Relaxed structures: I4/mmm Ba2ZrS4(101) on R-3m GeSb2Te4(0001)

4 cells of Ba2ZrS4(101) on 10 of GeSb2Te4(0001), with [11-1] along [1-210]; the film is strained by +0.1% and −4.2% in the plane and +1.3% along its normal. The learned potential PET-MAD placed the film on the substrate, for up to three pairs of terminations. DFT then relaxed up to 6 Å on each side of the interface, with the rest of the substrate held and the rest of the film rigid, and the same atoms of each slab alone.

The interface (40 Ba, 20 Ge, 80 S, 40 Sb, 80 Te and 20 Zr atoms), relaxed in r2SCAN+rVV10:
280
Lattice="-8.5197 0 0 -2.1299 -18.4456 0 0 0 64" pbc="T T F"
Te -6.388 -15.986 6.95
Te -2.128 -15.986 6.95
Te -8.518 -12.297 6.95
Te -4.258 -12.297 6.95
Te -6.388 -8.607 6.95
Te -2.128 -8.607 6.95
Te -8.518 -4.918 6.95
Te -4.258 -4.918 6.95
Te -6.388 -1.229 6.95
Te -2.128 -1.229 6.95
Sb -8.514 -17.214 8.649
Sb -4.254 -17.214 8.649
Sb -6.384 -13.525 8.649
Sb -2.124 -13.525 8.649
Sb -8.514 -9.836 8.649
Sb -4.254 -9.836 8.649
Sb -6.384 -6.146 8.649
Sb -2.124 -6.146 8.649
Sb -8.514 -2.457 8.649
Sb -4.254 -2.457 8.649
Te -10.648 -18.443 10.659
Te -6.388 -18.443 10.659
Te -8.518 -14.754 10.659
Te -4.258 -14.754 10.659
Te -6.388 -11.065 10.659
Te -2.129 -11.065 10.659
Te -8.518 -7.376 10.659
Te -4.258 -7.376 10.659
Te -6.388 -3.687 10.659
Te -2.129 -3.687 10.659
Ge -6.39 -15.986 12.316
Ge -2.13 -15.986 12.316
Ge -8.52 -12.297 12.316
Ge -4.26 -12.297 12.316
Ge -6.39 -8.608 12.316
Ge -2.13 -8.608 12.316
Ge -8.52 -4.919 12.316
Ge -4.26 -4.919 12.316
Ge -6.39 -1.23 12.316
Ge -2.13 -1.23 12.316
Te -8.52 -17.216 14.005
Te -4.26 -17.216 14.005
Te -6.39 -13.527 14.005
Te -2.13 -13.527 14.005
Te -8.52 -9.838 14.005
Te -4.26 -9.838 14.005
Te -6.39 -6.149 14.005
Te -2.13 -6.149 14.005
Te -8.52 -2.459 14.005
Te -4.26 -2.459 14.005
Sb -8.52 -14.757 16.013
Sb -4.26 -14.757 16.013
Sb -6.39 -11.067 16.013
Sb -2.13 -11.067 16.013
Sb -8.52 -7.378 16.013
Sb -4.26 -7.378 16.013
Sb -6.39 -3.689 16.013
Sb -2.13 -3.689 16.013
Sb -4.26 0 16.013
Sb 0 0 16.013
Te -6.39 -15.986 17.713
Te -2.13 -15.986 17.713
Te -8.52 -12.297 17.713
Te -4.26 -12.297 17.713
Te -6.39 -8.608 17.713
Te -2.13 -8.608 17.713
Te -8.52 -4.919 17.713
Te -4.26 -4.919 17.713
Te -6.39 -1.23 17.713
Te -2.13 -1.23 17.713
Te -8.52 -17.216 20.668
Te -4.26 -17.216 20.668
Te -6.39 -13.527 20.668
Te -2.13 -13.527 20.668
Te -8.52 -9.838 20.668
Te -4.26 -9.838 20.668
Te -6.39 -6.149 20.668
Te -2.13 -6.149 20.668
Te -8.52 -2.459 20.668
Te -4.26 -2.459 20.668
Sb -8.52 -14.757 22.368
Sb -4.26 -14.757 22.368
Sb -6.39 -11.067 22.368
Sb -2.13 -11.067 22.368
Sb -8.52 -7.378 22.368
Sb -4.26 -7.378 22.368
Sb -6.39 -3.689 22.368
Sb -2.13 -3.689 22.368
Sb -4.26 0 22.368
Sb 0 0 22.368
Te -6.39 -15.986 24.377
Te -2.13 -15.986 24.377
Te -8.52 -12.297 24.377
Te -4.26 -12.297 24.377
Te -6.39 -8.608 24.377
Te -2.13 -8.608 24.377
Te -8.52 -4.919 24.377
Te -4.26 -4.919 24.377
Te -6.39 -1.23 24.377
Te -2.13 -1.23 24.377
Ge -8.52 -17.216 26.066
Ge -4.26 -17.216 26.066
Ge -6.39 -13.527 26.066
Ge -2.13 -13.527 26.066
Ge -8.52 -9.838 26.066
Ge -4.26 -9.838 26.066
Ge -6.39 -6.149 26.066
Ge -2.13 -6.149 26.066
Ge -8.52 -2.459 26.066
Ge -4.26 -2.459 26.066
Te -8.54 -14.769 27.747
Te -4.255 -14.769 27.687
Te -8.512 -0.028 27.715
Te -4.279 -0.003 27.724
Te -6.392 -11.083 27.759
Te -2.118 -11.078 27.76
Te -8.532 -7.372 27.769
Te -4.239 -7.375 27.773
Te -6.387 -3.719 27.775
Te -2.154 -3.691 27.767
Sb -2.167 -15.864 29.672
Sb -8.512 -12.377 29.741
Sb -6.363 -8.56 29.713
Sb -2.117 -8.596 29.726
Sb -4.257 -4.901 29.732
Sb -6.383 -1.172 29.69
Sb -6.358 -16.029 29.753
Sb -4.246 -12.311 29.796
Sb -2.123 -1.275 29.798
Sb -8.512 -4.931 29.855
Te -8.55 -17.131 31.335
Te -8.43 -9.891 31.399
Te -4.316 -9.899 31.424
Te -4.307 -17.22 31.515
Te -6.375 -13.571 31.485
Te -2.133 -13.562 31.515
Te -6.4 -6.157 31.502
Te -2.129 -6.19 31.523
Te -4.237 -2.474 31.459
Te -8.545 -2.419 31.497
Ba -2.035 -9.263 34.122
S -3.41 -12.156 34.238
Ba -5.076 -0.146 34.166
S -10.187 -17.198 34.25
S -4.884 -7.884 34.259
S -6.512 -3.01 34.258
Ba -4.132 -15.203 35.218
Ba -7.352 -5.975 35.289
Ba -5.912 -10.647 35.399
Ba -0.529 -1.46 35.407
S -6.924 -16.134 35.987
S -8.796 -10.972 35.989
S -1.643 -6.88 36.029
S -3.394 -1.852 36.073
S -9.953 -14.29 36.53
Zr -9.365 -16.655 36.552
Zr -2.457 -12.082 36.577
Zr -4.066 -7.437 36.596
Zr -5.647 -2.867 36.611
S -4.701 -5.098 36.68
S -3.375 -9.796 36.913
S -6.519 -0.566 36.909
S -3.188 -17.308 37.489
S -4.763 -12.951 37.466
S -6.41 -8.118 37.51
S -7.967 -3.697 37.502
Ba -5.953 -18.126 38.532
Ba -9.177 -8.909 38.526
Ba -7.536 -13.578 38.569
Ba -2.222 -4.346 38.569
S -8.757 -16.449 39.084
S -1.808 -11.927 39.081
S -3.439 -7.247 39.105
S -5.016 -2.684 39.108
Ba -3.012 -14.809 39.765
Ba -4.609 -10.198 39.765
Ba -6.207 -5.586 39.765
Ba -7.804 -0.975 39.765
S -5.75 -15.531 40.74
S -7.347 -10.92 40.74
S -8.945 -6.308 40.74
S -2.022 -1.697 40.74
Zr -8.059 -16.284 41.501
S -8.864 -13.979 41.498
Zr -9.657 -11.673 41.501
S -1.942 -9.368 41.498
Zr -2.735 -7.061 41.501
S -3.54 -4.756 41.498
Zr -4.332 -2.45 41.501
S -5.137 -0.145 41.498
S -10.372 -17.028 42.27
S -3.45 -12.417 42.27
S -5.047 -7.806 42.27
S -6.644 -3.194 42.27
Ba -4.593 -17.756 43.235
Ba -6.191 -13.145 43.235
Ba -7.788 -8.533 43.235
Ba -0.866 -3.922 43.235
S -7.37 -16.079 43.899
S -8.967 -11.467 43.899
S -2.045 -6.856 43.899
S -3.643 -2.244 43.899
Ba -10.141 -14.394 44.556
Ba -3.219 -9.782 44.556
Ba -4.816 -5.171 44.556
Ba -6.414 -0.56 44.556
S -4.359 -15.116 45.531
S -5.957 -10.505 45.531
S -7.554 -5.893 45.531
S -0.632 -1.282 45.531
S -5.877 -18.175 46.29
Zr -6.669 -15.869 46.292
S -7.474 -13.564 46.29
Zr -8.267 -11.258 46.292
S -9.072 -8.952 46.29
Zr -1.344 -6.646 46.292
S -2.149 -4.341 46.29
Zr -2.942 -2.035 46.292
S -8.982 -16.613 47.061
S -2.059 -12.002 47.061
S -3.657 -7.39 47.061
S -5.254 -2.779 47.061
Ba -3.203 -17.341 48.027
Ba -4.801 -12.73 48.027
Ba -6.398 -8.118 48.027
Ba -7.996 -3.507 48.027
S -5.98 -15.664 48.69
S -7.577 -11.052 48.69
S -9.175 -6.441 48.69
S -2.252 -1.829 48.69
Ba -8.751 -13.979 49.347
Ba -1.829 -9.367 49.347
Ba -3.426 -4.756 49.347
Ba -5.024 -0.144 49.347
S -2.969 -14.701 50.322
S -4.567 -10.089 50.322
S -6.164 -5.478 50.322
S -7.761 -0.867 50.322
S -4.486 -17.76 51.081
Zr -5.279 -15.454 51.083
S -6.084 -13.149 51.081
Zr -6.876 -10.842 51.083
S -7.681 -8.537 51.081
Zr -8.474 -6.231 51.083
S -0.759 -3.926 51.081
Zr -1.551 -1.62 51.083
S -7.591 -16.198 51.852
S -9.189 -11.587 51.852
S -2.266 -6.975 51.852
S -3.864 -2.364 51.852
Ba -3.425 -12.312 52.744
Ba -6.62 -3.089 52.744
Ba -10.349 -16.869 52.904
Ba -5.024 -7.646 52.904
S -4.572 -15.188 53.475
S -6.133 -10.638 53.482
S -7.767 -5.965 53.475
S -0.808 -1.415 53.482
Ba -5.843 -18.202 54.056
Ba -9.038 -8.979 54.056
Ba -7.479 -13.628 54.2
Ba -2.154 -4.405 54.2
S -1.876 -14.079 55.052
S -3.239 -9.988 55.073
S -5.071 -4.856 55.052
S -6.434 -0.765 55.073
Zr -5.624 -10.419 55.833
Zr -0.299 -1.196 55.833
Zr -4.188 -15.116 55.876
Zr -7.383 -5.893 55.876
S -2.909 -17.248 56.18
S -6.386 -15.966 56.179
S -6.104 -8.025 56.18
S -1.061 -6.743 56.179
S -7.931 -11.114 56.26
S -2.606 -1.891 56.26
S -4.945 -12.786 56.667
S -8.14 -3.563 56.667
Ba -2.08 -11.905 57.069
Ba -5.274 -2.682 57.069

The strained slab of I4/mmm Ba2ZrS4(101) alone (40 Ba, 80 S and 20 Zr atoms), relaxed in r2SCAN+rVV10:
140
Lattice="-8.5197 0 0 -2.1299 -18.4456 0 0 0 38.4" pbc="T T F"
Ba -2.182 -9.379 7.669
Ba -5.369 -0.164 7.672
S -10.273 -17.212 7.908
S -3.48 -12.202 7.915
S -4.957 -7.987 7.912
S -6.675 -2.983 7.917
Ba -4.148 -15.21 8.974
Ba -7.351 -5.989 8.98
Ba -5.931 -10.681 9.186
Ba -0.605 -1.455 9.185
S -6.968 -16.201 9.531
S -8.856 -10.936 9.535
S -1.654 -6.97 9.533
S -3.527 -1.729 9.543
Zr -9.384 -16.664 10.194
S -9.947 -14.29 10.231
Zr -2.468 -12.084 10.207
Zr -4.066 -7.444 10.198
Zr -5.668 -2.863 10.211
S -4.64 -5.074 10.25
S -3.368 -9.795 10.568
S -6.559 -0.571 10.568
S -3.202 -17.305 11.197
S -4.762 -12.956 11.191
S -6.401 -8.09 11.202
S -7.963 -3.727 11.194
Ba -5.985 -18.129 12.15
Ba -9.184 -8.906 12.152
Ba -7.532 -13.586 12.271
Ba -2.213 -4.362 12.265
S -8.731 -16.452 12.723
S -1.776 -11.91 12.718
S -3.407 -7.232 12.725
S -4.975 -2.684 12.721
Ba -2.997 -14.806 13.411
Ba -4.594 -10.195 13.411
Ba -6.192 -5.584 13.411
Ba -7.789 -0.972 13.411
S -5.735 -15.529 14.386
S -7.332 -10.917 14.386
S -8.93 -6.306 14.386
S -2.008 -1.695 14.386
Zr -8.045 -16.282 15.147
S -8.85 -13.977 15.145
Zr -9.642 -11.67 15.147
S -1.927 -9.365 15.145
Zr -2.72 -7.059 15.147
S -3.525 -4.754 15.145
Zr -4.317 -2.447 15.147
S -5.122 -0.142 15.145
S -10.357 -17.026 15.916
S -3.435 -12.415 15.916
S -5.032 -7.803 15.916
S -6.63 -3.192 15.916
Ba -4.579 -17.754 16.882
Ba -6.176 -13.142 16.882
Ba -7.774 -8.531 16.882
Ba -0.851 -3.919 16.882
S -7.355 -16.076 17.545
S -8.953 -11.465 17.545
S -2.03 -6.853 17.545
S -3.628 -2.242 17.545
Ba -10.126 -14.391 18.203
Ba -3.204 -9.78 18.203
Ba -4.801 -5.169 18.203
Ba -6.399 -0.557 18.203
S -4.345 -15.114 19.178
S -5.942 -10.502 19.178
S -7.54 -5.891 19.178
S -0.617 -1.279 19.178
S -5.862 -18.173 19.936
Zr -6.654 -15.866 19.938
S -7.459 -13.561 19.936
Zr -8.252 -11.255 19.938
S -9.057 -8.95 19.936
Zr -1.33 -6.644 19.938
S -2.135 -4.338 19.936
Zr -2.927 -2.032 19.938
S -8.967 -16.611 20.707
S -2.045 -11.999 20.707
S -3.642 -7.388 20.707
S -5.239 -2.776 20.707
Ba -3.188 -17.338 21.673
Ba -4.786 -12.727 21.673
Ba -6.383 -8.116 21.673
Ba -7.981 -3.504 21.673
S -5.965 -15.661 22.337
S -7.562 -11.05 22.337
S -9.16 -6.438 22.337
S -2.238 -1.827 22.337
Ba -8.736 -13.976 22.994
Ba -1.814 -9.365 22.994
Ba -3.411 -4.753 22.994
Ba -5.009 -0.142 22.994
S -2.954 -14.698 23.969
S -4.552 -10.087 23.969
S -6.149 -5.476 23.969
S -7.747 -0.864 23.969
S -4.472 -17.758 24.727
Zr -5.264 -15.451 24.73
S -6.069 -13.146 24.727
Zr -6.861 -10.84 24.73
S -7.666 -8.535 24.727
Zr -8.459 -6.228 24.73
S -0.744 -3.923 24.727
Zr -1.537 -1.617 24.73
S -7.576 -16.195 25.499
S -9.174 -11.584 25.499
S -2.252 -6.973 25.499
S -3.849 -2.361 25.499
Ba -3.41 -12.31 26.39
Ba -6.605 -3.087 26.39
Ba -10.334 -16.866 26.551
Ba -5.009 -7.644 26.551
S -4.557 -15.185 27.121
S -6.119 -10.635 27.128
S -7.752 -5.963 27.121
S -0.794 -1.412 27.128
Ba -5.828 -18.2 27.703
Ba -9.023 -8.977 27.703
Ba -7.464 -13.626 27.847
Ba -2.139 -4.403 27.847
S -1.861 -14.077 28.698
S -3.224 -9.986 28.72
S -5.056 -4.854 28.698
S -6.419 -0.763 28.72
Zr -4.174 -15.113 29.522
Zr -5.609 -10.416 29.479
Zr -7.368 -5.891 29.522
Zr -0.284 -1.194 29.479
S -2.894 -17.246 29.826
S -6.371 -15.963 29.826
S -6.089 -8.023 29.826
S -1.046 -6.74 29.826
S -7.916 -11.111 29.907
S -2.591 -1.889 29.907
S -4.93 -12.784 30.313
S -8.125 -3.561 30.313
Ba -2.065 -11.902 30.715
Ba -5.26 -2.679 30.715

The interface (40 Ba, 20 Ge, 80 S, 40 Sb, 80 Te and 20 Zr atoms), relaxed in r2SCAN+rVV10:
280
Lattice="-8.5197 0 0 -2.1299 -18.4456 0 0 0 64" pbc="T T F"
Te -6.388 -15.986 6.665
Te -2.128 -15.986 6.665
Te -8.518 -12.297 6.665
Te -4.258 -12.297 6.665
Te -6.388 -8.607 6.665
Te -2.128 -8.607 6.665
Te -8.518 -4.918 6.665
Te -4.258 -4.918 6.665
Te -6.388 -1.229 6.665
Te -2.128 -1.229 6.665
Sb -8.514 -17.214 8.364
Sb -4.254 -17.214 8.364
Sb -6.384 -13.525 8.364
Sb -2.124 -13.525 8.364
Sb -8.514 -9.836 8.364
Sb -4.254 -9.836 8.364
Sb -6.384 -6.146 8.364
Sb -2.124 -6.146 8.364
Sb -8.514 -2.457 8.364
Sb -4.254 -2.457 8.364
Te -10.648 -18.443 10.374
Te -6.388 -18.443 10.374
Te -8.518 -14.754 10.374
Te -4.258 -14.754 10.374
Te -6.388 -11.065 10.374
Te -2.129 -11.065 10.374
Te -8.518 -7.376 10.374
Te -4.258 -7.376 10.374
Te -6.388 -3.687 10.374
Te -2.129 -3.687 10.374
Ge -6.39 -15.986 12.03
Ge -2.13 -15.986 12.03
Ge -8.52 -12.297 12.03
Ge -4.26 -12.297 12.03
Ge -6.39 -8.608 12.03
Ge -2.13 -8.608 12.03
Ge -8.52 -4.919 12.03
Ge -4.26 -4.919 12.03
Ge -6.39 -1.23 12.03
Ge -2.13 -1.23 12.03
Te -8.52 -17.216 13.719
Te -4.26 -17.216 13.719
Te -6.39 -13.527 13.719
Te -2.13 -13.527 13.719
Te -8.52 -9.838 13.719
Te -4.26 -9.838 13.719
Te -6.39 -6.149 13.719
Te -2.13 -6.149 13.719
Te -8.52 -2.459 13.719
Te -4.26 -2.459 13.719
Sb -8.52 -14.757 15.728
Sb -4.26 -14.757 15.728
Sb -6.39 -11.067 15.728
Sb -2.13 -11.067 15.728
Sb -8.52 -7.378 15.728
Sb -4.26 -7.378 15.728
Sb -6.39 -3.689 15.728
Sb -2.13 -3.689 15.728
Sb -4.26 0 15.728
Sb 0 0 15.728
Te -6.39 -15.986 17.428
Te -2.13 -15.986 17.428
Te -8.52 -12.297 17.428
Te -4.26 -12.297 17.428
Te -6.39 -8.608 17.428
Te -2.13 -8.608 17.428
Te -8.52 -4.919 17.428
Te -4.26 -4.919 17.428
Te -6.39 -1.23 17.428
Te -2.13 -1.23 17.428
Te -8.52 -17.216 20.383
Te -4.26 -17.216 20.383
Te -6.39 -13.527 20.383
Te -2.13 -13.527 20.383
Te -8.52 -9.838 20.383
Te -4.26 -9.838 20.383
Te -6.39 -6.149 20.383
Te -2.13 -6.149 20.383
Te -8.52 -2.459 20.383
Te -4.26 -2.459 20.383
Sb -8.52 -14.757 22.083
Sb -4.26 -14.757 22.083
Sb -6.39 -11.067 22.083
Sb -2.13 -11.067 22.083
Sb -8.52 -7.378 22.083
Sb -4.26 -7.378 22.083
Sb -6.39 -3.689 22.083
Sb -2.13 -3.689 22.083
Sb -4.26 0 22.083
Sb 0 0 22.083
Te -6.39 -15.986 24.092
Te -2.13 -15.986 24.092
Te -8.52 -12.297 24.092
Te -4.26 -12.297 24.092
Te -6.39 -8.608 24.092
Te -2.13 -8.608 24.092
Te -8.52 -4.919 24.092
Te -4.26 -4.919 24.092
Te -6.39 -1.23 24.092
Te -2.13 -1.23 24.092
Ge -8.52 -17.216 25.78
Ge -4.26 -17.216 25.78
Ge -6.39 -13.527 25.78
Ge -2.13 -13.527 25.78
Ge -8.52 -9.838 25.78
Ge -4.26 -9.838 25.78
Ge -6.39 -6.149 25.78
Ge -2.13 -6.149 25.78
Ge -8.52 -2.459 25.78
Ge -4.26 -2.459 25.78
Te -6.333 -3.746 27.351
Te -2.147 -3.674 27.419
Te -8.536 -14.758 27.507
Te -4.269 -14.762 27.492
Te -6.436 -11.066 27.459
Te -2.147 -11.062 27.502
Te -8.514 -7.414 27.473
Te -4.258 -7.409 27.524
Te -4.257 -0.011 27.452
Te -0.006 0 27.485
Sb -6.419 -1.226 29.349
Sb -2.184 -15.939 29.444
Sb -8.451 -4.932 29.444
Sb -4.291 -4.888 29.412
Sb -6.393 -16.065 29.475
Sb -8.515 -12.325 29.477
Sb -4.231 -12.199 29.549
Sb -2.116 -8.615 29.478
Sb -6.374 -8.54 29.526
Sb -2.098 -1.248 29.492
Te -8.573 -17.39 31.088
Te -1.999 -6.049 31.096
Te -4.295 -2.448 31.139
Te -4.269 -17.252 31.215
Te -6.393 -13.578 31.187
Te -2.209 -13.511 31.211
Te -8.505 -9.867 31.246
Te -6.411 -6.079 31.199
Te -8.503 -2.487 31.163
Te -4.238 -9.8 31.271
S -4.204 -6.676 33.236
S -9.282 -15.515 33.287
Ba -6.808 -17.27 34.27
Ba -8.359 -12.828 34.274
Ba -1.624 -8.118 34.258
Ba -3.026 -3.854 34.272
S -9.505 -18.407 35.252
S -4.106 -16.744 35.272
S -5.686 -12.27 35.318
S -7.423 -7.573 35.269
S -0.389 -3.046 35.327
Zr -10.269 -16.045 35.465
Zr -5.106 -6.861 35.484
S -5.75 -4.467 35.544
S -2.478 -13.673 35.628
S -4.191 -9.166 35.637
Zr -3.45 -11.466 35.835
Zr -6.643 -2.217 35.782
S -4.19 -1.43 35.948
S -9.546 -10.581 36.038
S -2.658 -6.08 36.491
S -7.93 -15.347 36.559
Ba -6.822 -9.907 37.43
Ba -1.471 -0.682 37.351
Ba -5.11 -14.617 37.477
Ba -8.357 -5.373 37.47
S -2.299 -16.262 38.07
S -5.534 -6.99 38.083
S -6.966 -2.266 38.136
S -3.745 -11.573 38.178
Ba -9.656 -13.413 38.735
Ba -2.825 -8.558 38.73
Ba -4.346 -4.156 38.704
Ba -8.136 -17.762 38.794
S -5.329 -17.195 39.72
S -6.926 -12.584 39.72
S -8.524 -7.973 39.72
S -1.601 -3.361 39.72
Zr -3.019 -16.442 40.481
S -3.812 -14.136 40.478
Zr -4.616 -11.831 40.481
S -5.409 -9.525 40.478
Zr -6.214 -7.22 40.481
S -7.006 -4.913 40.478
Zr -7.811 -2.608 40.481
S -0.084 -0.302 40.478
S -9.226 -15.698 41.25
S -2.304 -11.087 41.25
S -3.901 -6.475 41.25
S -5.499 -1.864 41.25
Ba -6.485 -14.97 42.215
Ba -8.082 -10.359 42.215
Ba -1.16 -5.748 42.215
Ba -2.757 -1.136 42.215
S -3.708 -16.648 42.879
S -5.306 -12.037 42.879
S -6.903 -7.425 42.879
S -8.501 -2.814 42.879
Ba -9.457 -18.333 43.536
Ba -2.535 -13.721 43.536
Ba -4.132 -9.11 43.536
Ba -5.73 -4.498 43.536
S -6.719 -17.61 44.511
S -8.316 -12.999 44.511
S -1.394 -8.388 44.511
S -2.992 -3.776 44.511
Zr -4.409 -16.858 45.272
S -5.202 -14.551 45.27
Zr -6.007 -12.246 45.272
S -6.799 -9.94 45.27
Zr -7.604 -7.635 45.272
S -8.397 -5.329 45.27
Zr -0.682 -3.023 45.272
S -1.474 -0.717 45.27
S -2.097 -16.113 46.041
S -3.694 -11.502 46.041
S -5.292 -6.891 46.041
S -6.889 -2.279 46.041
Ba -7.875 -15.386 47.007
Ba -9.473 -10.774 47.007
Ba -2.55 -6.163 47.007
Ba -4.148 -1.551 47.007
S -5.099 -17.063 47.67
S -6.696 -12.452 47.67
S -8.294 -7.84 47.67
S -1.371 -3.229 47.67
Ba -3.925 -14.136 48.328
Ba -5.522 -9.525 48.328
Ba -7.12 -4.914 48.328
Ba -0.198 -0.302 48.328
S -8.109 -18.026 49.303
S -9.707 -13.414 49.303
S -2.784 -8.803 49.303
S -4.382 -4.191 49.303
Zr -5.8 -17.273 50.063
S -6.592 -14.966 50.061
Zr -7.397 -12.661 50.063
S -8.19 -10.355 50.061
Zr -8.995 -8.05 50.063
S -1.267 -5.744 50.061
Zr -2.072 -3.439 50.063
S -2.865 -1.132 50.061
S -3.487 -16.529 50.832
S -5.085 -11.917 50.832
S -6.682 -7.306 50.832
S -8.28 -2.694 50.832
Ba -2.249 -11.359 51.749
Ba -5.444 -2.136 51.749
Ba -9.28 -15.659 51.769
Ba -3.956 -6.436 51.769
S -6.755 -17.578 52.352
S -1.43 -8.355 52.352
S -8.084 -12.86 52.479
S -2.759 -3.638 52.479
Ba -5.311 -14.508 53.049
Ba -8.505 -5.285 53.049
Ba -6.805 -9.991 53.149
Ba -1.48 -0.768 53.149
S -2.481 -13.809 53.995
S -5.676 -4.587 53.995
Zr -7.03 -17.667 54.696
S -4.137 -9.269 54.735
Zr -1.705 -8.444 54.696
S -7.332 -0.046 54.735
S -7.957 -15.423 54.843
S -2.632 -6.2 54.843
S -9.488 -10.754 54.905
S -4.163 -1.532 54.905
Zr -8.582 -13.052 55.158
Zr -3.257 -3.829 55.158
S -4.792 -16.871 55.252
S -6.262 -12.336 55.309
S -7.987 -7.649 55.252
S -0.937 -3.113 55.309
Ba -2.116 -16.046 56.177
Ba -3.503 -11.882 56.222
Ba -5.31 -6.823 56.177
Ba -6.698 -2.659 56.222
S -9.584 -13.404 57.346
S -4.259 -4.182 57.346

The strained slab of I4/mmm Ba2ZrS4(101) alone (40 Ba, 80 S and 20 Zr atoms), relaxed in r2SCAN+rVV10:
140
Lattice="-8.5197 0 0 -2.1299 -18.4456 0 0 0 38.4" pbc="T T F"
S -9.372 -15.701 7.12
S -4.049 -6.478 7.119
Ba -6.927 -17.238 8.235
Ba -1.604 -8.014 8.233
Ba -8.323 -13.059 8.286
Ba -3 -3.836 8.286
S -4.173 -16.758 9.145
S -7.369 -7.535 9.145
S -5.635 -12.251 9.191
S -8.831 -3.027 9.191
Zr -10.363 -16.054 9.296
Zr -5.04 -6.832 9.295
S -9.463 -18.356 9.563
S -4.139 -9.133 9.563
S -5.664 -4.46 9.648
S -2.467 -13.683 9.651
S -9.494 -10.614 9.73
S -4.169 -1.392 9.734
Zr -3.41 -11.444 9.77
Zr -6.606 -2.222 9.769
S -7.942 -15.296 10.463
S -2.618 -6.072 10.462
Ba -6.818 -9.886 11.297
Ba -1.493 -0.663 11.298
Ba -5.116 -14.604 11.408
Ba -8.312 -5.381 11.408
S -2.347 -16.247 12
S -5.543 -7.024 12
S -3.708 -11.527 12.112
S -6.905 -2.306 12.112
Ba -8.181 -17.743 12.71
Ba -9.675 -13.442 12.705
Ba -2.857 -8.518 12.71
Ba -4.35 -4.219 12.703
S -5.346 -17.202 13.649
S -6.943 -12.591 13.649
S -8.541 -7.979 13.649
S -1.619 -3.368 13.649
Zr -3.036 -16.449 14.41
S -3.829 -14.143 14.407
Zr -4.634 -11.838 14.41
S -5.426 -9.532 14.407
Zr -6.231 -7.227 14.41
S -7.024 -4.92 14.407
Zr -7.829 -2.615 14.41
S -0.101 -0.309 14.407
S -9.244 -15.705 15.178
S -2.321 -11.094 15.178
S -3.919 -6.482 15.178
S -5.516 -1.871 15.178
Ba -6.502 -14.977 16.144
Ba -8.1 -10.366 16.144
Ba -1.177 -5.755 16.144
Ba -2.775 -1.143 16.144
S -3.726 -16.655 16.808
S -5.323 -12.043 16.808
S -6.921 -7.432 16.808
S -8.518 -2.821 16.808
Ba -9.474 -18.34 17.465
Ba -2.552 -13.728 17.465
Ba -4.149 -9.117 17.465
Ba -5.747 -4.505 17.465
S -6.736 -17.617 18.44
S -8.334 -13.006 18.44
S -1.411 -8.395 18.44
S -3.009 -3.783 18.44
Zr -4.427 -16.865 19.201
S -5.219 -14.558 19.198
Zr -6.024 -12.253 19.201
S -6.816 -9.947 19.198
Zr -7.622 -7.642 19.201
S -8.414 -5.335 19.198
Zr -0.699 -3.03 19.201
S -1.492 -0.724 19.198
S -2.114 -16.12 19.97
S -3.712 -11.509 19.97
S -5.309 -6.897 19.97
S -6.907 -2.286 19.97
Ba -7.893 -15.393 20.936
Ba -9.49 -10.781 20.936
Ba -2.568 -6.17 20.936
Ba -4.165 -1.558 20.936
S -5.116 -17.07 21.599
S -6.713 -12.459 21.599
S -8.311 -7.847 21.599
S -1.389 -3.236 21.599
Ba -3.942 -14.144 22.256
Ba -5.54 -9.532 22.256
Ba -7.137 -4.921 22.256
Ba -0.215 -0.309 22.256
S -8.126 -18.033 23.232
S -9.724 -13.421 23.232
S -2.802 -8.81 23.232
S -4.399 -4.199 23.232
Zr -5.817 -17.28 23.992
S -6.609 -14.973 23.99
Zr -7.414 -12.668 23.992
S -8.207 -10.362 23.99
Zr -9.012 -8.057 23.992
S -1.285 -5.751 23.99
Zr -2.09 -3.446 23.992
S -2.882 -1.139 23.99
S -3.505 -16.535 24.761
S -5.102 -11.924 24.761
S -6.699 -7.313 24.761
S -8.297 -2.701 24.761
Ba -9.298 -15.666 25.698
Ba -2.267 -11.366 25.678
Ba -3.973 -6.444 25.698
Ba -5.461 -2.143 25.678
S -6.772 -17.585 26.281
S -1.447 -8.362 26.281
S -8.101 -12.867 26.408
S -2.776 -3.645 26.408
Ba -5.328 -14.515 26.978
Ba -8.523 -5.292 26.978
Ba -6.823 -9.998 27.078
Ba -1.498 -0.775 27.078
S -2.498 -13.816 27.924
S -5.693 -4.594 27.924
Zr -7.047 -17.674 28.625
Zr -1.723 -8.451 28.625
S -4.154 -9.276 28.664
S -7.349 -0.053 28.664
S -7.974 -15.43 28.772
S -9.506 -10.761 28.834
S -2.649 -6.207 28.772
S -4.181 -1.538 28.834
Zr -8.6 -13.059 29.087
Zr -3.275 -3.836 29.087
S -4.809 -16.878 29.181
S -6.279 -12.343 29.238
S -8.004 -7.656 29.181
S -0.955 -3.12 29.238
Ba -2.133 -16.053 30.106
Ba -5.328 -6.83 30.106
Ba -3.52 -11.889 30.151
Ba -6.715 -2.666 30.151
S -9.601 -13.411 31.275
S -4.276 -4.189 31.275
